Relaxed structures: I41/amd TiO2(101) on R-3m MgB9N(10-11)

2 cells of TiO2(101) on 1 of MgB9N(10-11), with [1-1-1] along [1-210]; the film is strained by +0.4% and −3.8% in the plane and +1.9% along its normal. The learned potential PET-MAD placed the film on the substrate, for up to three pairs of terminations. DFT then relaxed up to 6 Å on each side of the interface, with the rest of the substrate held and the rest of the film rigid, and the same atoms of each slab alone.

The interface (72 B, 8 Mg, 8 N, 48 O and 24 Ti atoms), relaxed in r2SCAN+rVV10:
160
Lattice="5.4759 0 0 -2.7379 6.8397 0 0 0 51.84" pbc="T T F"
B 0 3.509 6.674
B -0.003 0.468 6.822
B 1.938 5.949 6.777
B -1.937 5.95 6.777
N 2.739 2.497 6.922
Mg 2.743 0.503 7.143
B -0.9 4.781 7.343
B 0.905 4.779 7.346
B 1.503 3.036 7.407
B 3.973 3.034 7.41
B 0.001 2.02 7.455
B -1.452 4.062 8.932
B 1.454 4.061 8.931
B 0.001 5.128 8.87
B -0.881 2.347 8.998
B 0.882 2.346 8.997
Mg 2.738 6.588 9.173
N 2.739 4.525 9.57
B 0 6.608 9.663
B 1.866 1.265 9.831
B 3.609 1.268 9.833
B 0.001 3.638 9.868
B 1.867 0.094 11.129
B 3.609 0.094 11.129
B 2.738 4.572 11.071
B 2.738 1.615 11.284
N 0 3.639 11.394
Mg 0 1.61 11.876
B -1.283 4.141 12.037
B 1.283 4.141 12.037
B -1.853 5.843 11.97
B 1.853 5.843 11.97
B 2.738 3.097 12.097
B -1.283 5.154 13.522
B 1.283 5.154 13.522
B 2.738 6.198 13.462
B 1.853 3.452 13.589
B 3.623 3.452 13.589
Mg 2.738 0.846 13.683
N 0 5.656 14.165
B 0 0.841 14.274
B -0.871 2.362 14.43
B 0.871 2.362 14.43
B 2.738 4.723 14.488
B 0.871 1.19 15.743
B 4.604 1.19 15.743
B 0 5.668 15.685
B 0 2.711 15.898
N 2.738 4.735 16.008
Mg 2.738 2.706 16.49
B 1.853 0.1 16.584
B 3.623 0.1 16.584
B 0 4.193 16.711
B -1.455 5.237 16.65
B 1.455 5.237 16.65
B 2.738 0.454 18.076
B -1.455 6.25 18.136
B 1.455 6.25 18.136
B -0.885 4.548 18.203
B 0.885 4.548 18.203
Mg 0 1.942 18.296
N 2.738 6.752 18.778
B 2.738 1.937 18.888
B 1.867 3.458 19.044
B 3.609 3.458 19.044
B 0 5.819 19.102
B 2.739 6.767 20.303
B 1.877 2.286 20.367
B 3.607 2.279 20.354
B 2.736 3.811 20.51
N -0.004 5.859 20.616
Mg -0.043 3.821 20.935
B 0.908 1.197 21.222
B 4.6 1.196 21.198
B 2.729 5.288 21.33
B -1.279 6.346 21.278
B 1.281 6.33 21.257
B 4.006 0.486 22.739
B 0.029 1.522 22.716
B 1.498 0.507 22.83
B 1.839 5.612 22.828
B -1.836 5.661 22.84
Mg 2.782 2.982 22.992
B -0.267 3.055 23.199
B -0.865 4.423 23.346
N 2.791 0.964 23.498
B -0.024 0.063 23.686
B 0.876 4.509 23.718
O 1.288 3.888 24.912
O 5.139 0.215 25.058
Ti 3.339 0.857 25.56
O 3.735 2.704 25.726
Ti -0.634 4.271 25.708
O -0.376 6.122 25.793
O 1.697 1.527 26.41
O 3.19 4.91 26.597
Ti 2.081 3.38 26.698
Ti -2.099 6.804 26.731
O 4.391 0.511 27.338
O 0.327 3.847 27.3
O 2.349 3.224 28.568
O -1.744 6.737 28.583
Ti 4.686 0.394 29.262
Ti 0.602 3.798 29.287
O -0.461 2.253 29.413
O 0.911 5.655 29.382
O -1.12 4.481 30.044
O 3.005 1.051 30.085
Ti 3.29 2.922 30.224
Ti -0.817 6.342 30.224
O 0.198 0.034 30.931
O 1.567 3.454 30.931
O 3.635 2.806 32.151
O -0.472 6.226 32.151
Ti 1.909 3.34 32.855
Ti -2.198 6.76 32.855
O 0.843 1.783 32.998
O 2.212 5.202 32.998
O 4.298 0.592 33.667
O 0.192 4.012 33.667
Ti -0.876 2.455 33.808
Ti 0.493 5.874 33.808
O 2.876 2.987 34.515
O -1.231 6.407 34.515
O -0.532 2.339 35.735
O 0.837 5.759 35.735
Ti 3.218 2.873 36.439
Ti -0.889 6.293 36.439
O 2.152 1.315 36.582
O 3.521 4.735 36.582
O 0.132 0.125 37.252
O 1.501 3.545 37.252
Ti 0.433 1.987 37.392
Ti 1.802 5.407 37.392
O 4.185 2.519 38.099
O 0.078 5.939 38.099
O 0.777 1.872 39.319
O 2.146 5.292 39.319
Ti -0.948 2.406 40.023
Ti 0.421 5.825 40.023
O 3.461 0.848 40.166
O -0.646 4.268 40.166
O 2.801 3.084 40.812
O -1.306 6.504 40.812
Ti 1.712 1.537 40.925
Ti 3.08 4.957 40.925
O 0.043 2.058 41.678
O 1.412 5.477 41.678
O 2.145 1.37 42.851
O 3.514 4.789 42.851
O 4.77 0.38 43.69
Ti 0.386 1.927 43.729
O 0.663 3.8 43.69
Ti 1.755 5.347 43.729
Ti 2.994 1.073 44.394
Ti -1.113 4.493 44.394
O 4.181 2.584 44.669
O 0.074 6.004 44.669
O 1.438 1.573 45.198
O 2.807 4.992 45.198

The slab of R-3m MgB9N(10-11) alone (72 B, 8 Mg and 8 N atoms), relaxed in r2SCAN+rVV10:
88
Lattice="5.4759 0 0 -2.7379 6.8397 0 0 0 30.24" pbc="T T F"
B 0 3.509 6.705
B 1.938 5.949 6.807
B -1.937 5.95 6.808
B -0.003 0.468 6.853
N 2.739 2.497 6.953
Mg 2.743 0.503 7.174
B 1.503 3.036 7.438
B 3.973 3.034 7.441
B -0.9 4.781 7.374
B 0.905 4.779 7.377
B 0.001 2.02 7.486
B 0.001 5.128 8.901
B -0.881 2.347 9.029
B 0.882 2.346 9.028
B -1.452 4.062 8.962
B 1.454 4.061 8.962
Mg 2.738 6.588 9.204
N 2.739 4.525 9.601
B 0 6.608 9.694
B 1.866 1.265 9.862
B 3.609 1.268 9.864
B 0.001 3.638 9.899
B 2.738 4.572 11.102
B 1.867 0.094 11.16
B 3.609 0.094 11.16
B 2.738 1.615 11.315
N 0 3.639 11.425
Mg 0 1.61 11.907
B -1.853 5.843 12.001
B 1.853 5.843 12.001
B 2.738 3.097 12.128
B -1.283 4.141 12.067
B 1.283 4.141 12.067
B 2.738 6.198 13.493
B 1.853 3.452 13.62
B 3.623 3.452 13.62
B -1.283 5.154 13.553
B 1.283 5.154 13.553
Mg 2.738 0.846 13.713
N 0 5.656 14.195
B 0 0.841 14.305
B -0.871 2.362 14.461
B 0.871 2.362 14.461
B 2.738 4.723 14.519
B 0 5.668 15.716
B 0.871 1.19 15.774
B 4.604 1.19 15.774
B 0 2.711 15.929
N 2.738 4.735 16.039
Mg 2.738 2.706 16.521
B 1.853 0.1 16.615
B 3.623 0.1 16.615
B 0 4.193 16.742
B -1.455 5.237 16.681
B 1.455 5.237 16.681
B 2.738 0.454 18.107
B -0.885 4.548 18.234
B 0.885 4.548 18.234
B -1.455 6.25 18.167
B 1.455 6.25 18.167
Mg 0 1.942 18.327
N 2.738 6.752 18.809
B 2.738 1.937 18.919
B 1.867 3.458 19.075
B 3.609 3.458 19.075
B 0 5.819 19.133
B 2.738 6.765 20.343
B 1.87 2.292 20.394
B 3.603 2.289 20.395
B 2.738 3.803 20.55
N 0 5.861 20.642
Mg -0.003 3.798 21.048
B 0.892 1.206 21.235
B 4.582 1.205 21.235
B -1.279 6.335 21.284
B 1.279 6.333 21.283
B 2.739 5.289 21.358
B 1.524 0.557 22.783
B 3.95 0.556 22.785
B -0.001 1.554 22.766
B -1.79 5.643 22.896
B 1.793 5.64 22.897
Mg 2.74 3.046 23.263
N 2.738 1.05 23.365
B -0.004 3.099 23.399
B -0.829 4.441 23.429
B 0.826 4.441 23.429
B 0 0.053 23.484

The strained slab of I41/amd TiO2(101) alone (48 O and 24 Ti atoms), relaxed in r2SCAN+rVV10:
72
Lattice="5.4759 0 0 -2.7379 6.8397 0 0 0 33.6" pbc="T T F"
O 5.012 0.331 6.72
O 0.905 3.751 6.72
O 3.641 2.74 7.263
O -0.466 6.16 7.264
Ti 3.468 0.828 7.521
Ti -0.639 4.248 7.521
O 1.674 1.523 8.22
Ti 1.961 3.39 8.194
O 3.043 4.943 8.221
Ti -2.146 6.81 8.194
O 4.308 0.539 9.071
O 0.201 3.958 9.07
O 2.308 3.262 10.241
O -1.799 6.682 10.241
Ti 4.75 0.368 10.996
Ti 0.643 3.788 10.996
O -0.457 2.244 11.095
O 0.912 5.663 11.095
O 2.995 1.054 11.784
O -1.112 4.474 11.783
Ti 3.299 2.917 11.896
Ti -0.808 6.337 11.896
O 0.207 0.03 12.604
O 1.576 3.45 12.604
O 3.644 2.802 13.823
O -0.463 6.222 13.823
Ti 1.918 3.336 14.527
Ti -2.189 6.755 14.527
O 0.852 1.778 14.67
O 2.221 5.198 14.67
O 4.307 0.588 15.34
O 0.2 4.008 15.34
Ti -0.868 2.45 15.48
Ti 0.501 5.87 15.48
O 2.885 2.982 16.187
O -1.222 6.402 16.187
O -0.523 2.335 17.407
O 0.846 5.755 17.407
Ti 3.227 2.868 18.111
Ti -0.88 6.288 18.111
O 2.161 1.311 18.254
O 3.53 4.731 18.254
O 0.14 0.121 18.924
O 1.509 3.541 18.924
Ti 0.441 1.983 19.064
Ti 1.81 5.403 19.064
O 4.194 2.515 19.771
O 0.087 5.935 19.771
O 0.786 1.868 20.99
O 2.155 5.288 20.99
Ti -0.94 2.401 21.695
Ti 0.429 5.821 21.695
O 3.47 0.844 21.838
O -0.637 4.264 21.838
O 2.81 3.079 22.484
O -1.297 6.499 22.484
Ti 1.72 1.533 22.597
Ti 3.089 4.952 22.597
O 0.052 2.053 23.35
O 1.421 5.473 23.35
O 2.154 1.365 24.523
O 3.523 4.785 24.523
O 4.779 0.376 25.362
Ti 0.395 1.923 25.401
O 0.672 3.796 25.362
Ti 1.764 5.343 25.401
Ti 3.002 1.069 26.066
Ti -1.105 4.488 26.066
O 4.19 2.58 26.341
O 0.083 6 26.341
O 1.447 1.568 26.87
O 2.816 4.988 26.87

The interface (72 B, 8 Mg, 8 N, 48 O and 24 Ti atoms), relaxed in r2SCAN+rVV10:
160
Lattice="5.4759 0 0 -2.7379 6.8397 0 0 0 51.84" pbc="T T F"
B 1.347 2.937 6.739
B 4.13 2.938 6.739
B 2.741 3.965 6.684
B 1.91 1.236 6.786
B 3.565 1.236 6.785
Mg -0.01 5.531 6.932
N 0.002 3.392 7.225
B 2.738 5.515 7.293
B 0.849 0.159 7.459
B 4.624 0.156 7.459
B 2.738 2.495 7.678
B 0.001 3.464 8.765
B -1.873 5.848 8.806
B 1.875 5.846 8.805
B 0 0.511 8.96
N 2.739 2.559 9.175
Mg 2.738 0.518 9.509
B -0.884 4.764 9.647
B 0.885 4.764 9.648
B 0.001 1.99 9.787
B 1.454 3.056 9.757
B 4.023 3.057 9.757
B 0 5.102 11.146
B -1.455 4.058 11.207
B 1.455 4.058 11.207
B -0.885 2.356 11.273
B 0.885 2.356 11.273
Mg 2.738 6.589 11.367
N 2.738 4.56 11.849
B 0 6.584 11.959
B 1.867 1.266 12.115
B 3.609 1.266 12.115
B 0 3.627 12.172
B 1.867 0.094 13.427
B 3.609 0.094 13.427
B 2.738 4.572 13.369
B 2.738 1.615 13.583
N 0 3.639 13.693
Mg 0 1.61 14.175
B -1.283 4.141 14.335
B 1.283 4.141 14.335
B -1.853 5.843 14.269
B 1.853 5.843 14.269
B 2.738 3.097 14.396
B -1.283 5.154 15.821
B 1.283 5.154 15.821
B 2.738 6.198 15.76
B 1.853 3.452 15.887
B 3.623 3.452 15.887
Mg 2.738 0.846 15.981
N 0 5.656 16.463
B 0 0.841 16.573
B -0.871 2.362 16.728
B 0.871 2.362 16.728
B 2.738 4.723 16.786
B 0.871 1.19 18.041
B 4.604 1.19 18.041
B 0 5.668 17.983
B 0 2.711 18.197
N 2.738 4.735 18.307
Mg 2.738 2.706 18.788
B 1.853 0.1 18.882
B 3.623 0.1 18.882
B -1.455 5.237 18.949
B 1.455 5.237 18.949
B 0 4.193 19.009
B 2.74 0.456 20.368
B -1.462 6.253 20.435
B 1.454 6.253 20.426
B 0.892 4.543 20.505
B -0.883 4.552 20.506
Mg 0.011 1.954 20.595
N 2.725 6.769 21.06
B 2.774 1.934 21.159
B 1.883 3.434 21.323
B 3.634 3.444 21.329
B 0.003 5.826 21.404
B 1.924 2.239 22.649
B 2.712 6.781 22.581
B 3.638 2.302 22.668
B 2.747 3.809 22.781
N 0.004 5.949 22.939
Mg 0.124 3.746 23.266
B 0.891 1.2 23.515
B 2.78 5.329 23.52
B -1.312 6.393 23.494
B 4.675 1.314 23.595
B 1.256 6.36 23.594
O 3.895 0.496 24.709
O -0.475 3.983 25.066
Ti 3.303 4.561 25.585
Ti 1.846 1.148 25.682
O 2.21 3.002 25.681
O -1.754 6.375 26.147
O 0.248 1.797 26.513
O 1.542 5.242 26.463
Ti 4.703 0.191 26.748
Ti 0.483 3.692 26.68
O 3.006 0.866 27.264
O -1.228 4.146 27.399
O 4.946 0.11 28.595
O 0.868 3.573 28.586
Ti 3.198 0.695 29.263
Ti -0.902 4.103 29.263
O -0.594 5.983 29.367
O 3.525 2.531 29.452
O 1.489 1.354 30.064
O 2.88 4.776 30.098
Ti 1.793 3.222 30.232
Ti -2.314 6.642 30.232
O 4.176 0.334 30.94
O 0.069 3.754 30.94
O 2.138 3.106 32.159
O -1.969 6.526 32.159
Ti 4.519 0.22 32.863
Ti 0.412 3.64 32.863
O -0.654 2.082 33.006
O 0.715 5.502 33.006
O 2.801 0.892 33.676
O -1.306 4.312 33.676
Ti 3.102 2.755 33.816
Ti -1.005 6.174 33.816
O 1.378 3.287 34.524
O 2.747 6.707 34.524
O 3.447 2.639 35.743
O -0.66 6.059 35.743
Ti 1.721 3.173 36.447
Ti -2.386 6.593 36.447
O 0.655 1.615 36.59
O 2.024 5.035 36.59
O 4.11 0.425 37.26
O 0.003 3.845 37.26
Ti 4.411 2.287 37.4
Ti 0.304 5.707 37.4
O 2.687 2.82 38.108
O -1.419 6.239 38.108
O -0.72 2.172 39.327
O 0.649 5.592 39.327
Ti 3.03 2.705 40.031
Ti -1.077 6.125 40.031
O 1.964 1.148 40.174
O 3.333 4.568 40.174
O 1.304 3.384 40.82
O 2.673 6.804 40.82
Ti 0.214 1.837 40.934
Ti 1.583 5.257 40.934
O 4.022 2.357 41.686
O -0.085 5.777 41.686
O 0.648 1.67 42.859
O 2.017 5.089 42.859
O 3.273 0.68 43.699
Ti 4.365 2.227 43.737
O -0.834 4.1 43.699
Ti 0.258 5.647 43.737
Ti 1.496 1.373 44.402
Ti 2.865 4.793 44.402
O 2.684 2.884 44.677
O -1.423 6.304 44.677
O -0.059 1.873 45.206
O 1.309 5.293 45.206

The slab of R-3m MgB9N(10-11) alone (72 B, 8 Mg and 8 N atoms), relaxed in r2SCAN+rVV10:
88
Lattice="5.4759 0 0 -2.7379 6.8397 0 0 0 30.24" pbc="T T F"
B 2.741 3.965 6.723
B 1.91 1.236 6.825
B 3.565 1.236 6.823
B 1.347 2.937 6.778
B 4.13 2.938 6.778
Mg -0.01 5.531 6.971
N 0.002 3.392 7.264
B 2.738 5.515 7.331
B 0.849 0.159 7.498
B 4.624 0.156 7.498
B 2.738 2.495 7.717
B 0.001 3.464 8.804
B -1.873 5.848 8.845
B 1.875 5.846 8.844
B 0 0.511 8.999
N 2.739 2.559 9.214
Mg 2.738 0.518 9.548
B -0.884 4.764 9.686
B 0.885 4.764 9.687
B 0.001 1.99 9.826
B 1.454 3.056 9.796
B 4.023 3.057 9.796
B -1.455 4.058 11.246
B 1.455 4.058 11.246
B 0 5.102 11.185
B -0.885 2.356 11.312
B 0.885 2.356 11.312
Mg 2.738 6.589 11.406
N 2.738 4.56 11.888
B 0 6.584 11.998
B 1.867 1.266 12.154
B 3.609 1.266 12.154
B 0 3.627 12.211
B 2.738 4.572 13.408
B 1.867 0.094 13.466
B 3.609 0.094 13.466
B 2.738 1.615 13.622
N 0 3.639 13.732
Mg 0 1.61 14.214
B -1.853 5.843 14.307
B 1.853 5.843 14.307
B 2.738 3.097 14.434
B -1.283 4.141 14.374
B 1.283 4.141 14.374
B 2.738 6.198 15.799
B 1.853 3.452 15.926
B 3.623 3.452 15.926
B -1.283 5.154 15.86
B 1.283 5.154 15.86
Mg 2.738 0.846 16.02
N 0 5.656 16.502
B 0 0.841 16.612
B -0.871 2.362 16.767
B 0.871 2.362 16.767
B 2.738 4.723 16.825
B 0 5.668 18.022
B 0.871 1.19 18.08
B 4.604 1.19 18.08
B 0 2.711 18.236
N 2.738 4.735 18.346
Mg 2.738 2.706 18.827
B 1.853 0.1 18.921
B 3.623 0.1 18.921
B 0 4.193 19.048
B -1.455 5.237 18.988
B 1.455 5.237 18.988
B 2.736 0.47 20.414
B -0.889 4.555 20.546
B -1.456 6.257 20.462
B 1.447 6.26 20.459
B 0.885 4.55 20.558
Mg 0.012 1.973 20.663
N 2.734 6.758 21.059
B 2.724 1.96 21.222
B 1.867 3.461 21.414
B 3.616 3.478 21.394
B -0.003 5.833 21.436
B 2.73 6.835 22.564
B 3.653 2.311 22.683
B 1.96 2.268 22.777
B 2.761 3.808 22.902
N 0.006 5.822 23.007
B 4.813 1.376 23.349
Mg 0.042 3.705 23.365
B 1.365 6.12 23.386
B 0.921 1.192 23.532
B -1.337 6.335 23.53
B 2.796 5.327 23.628
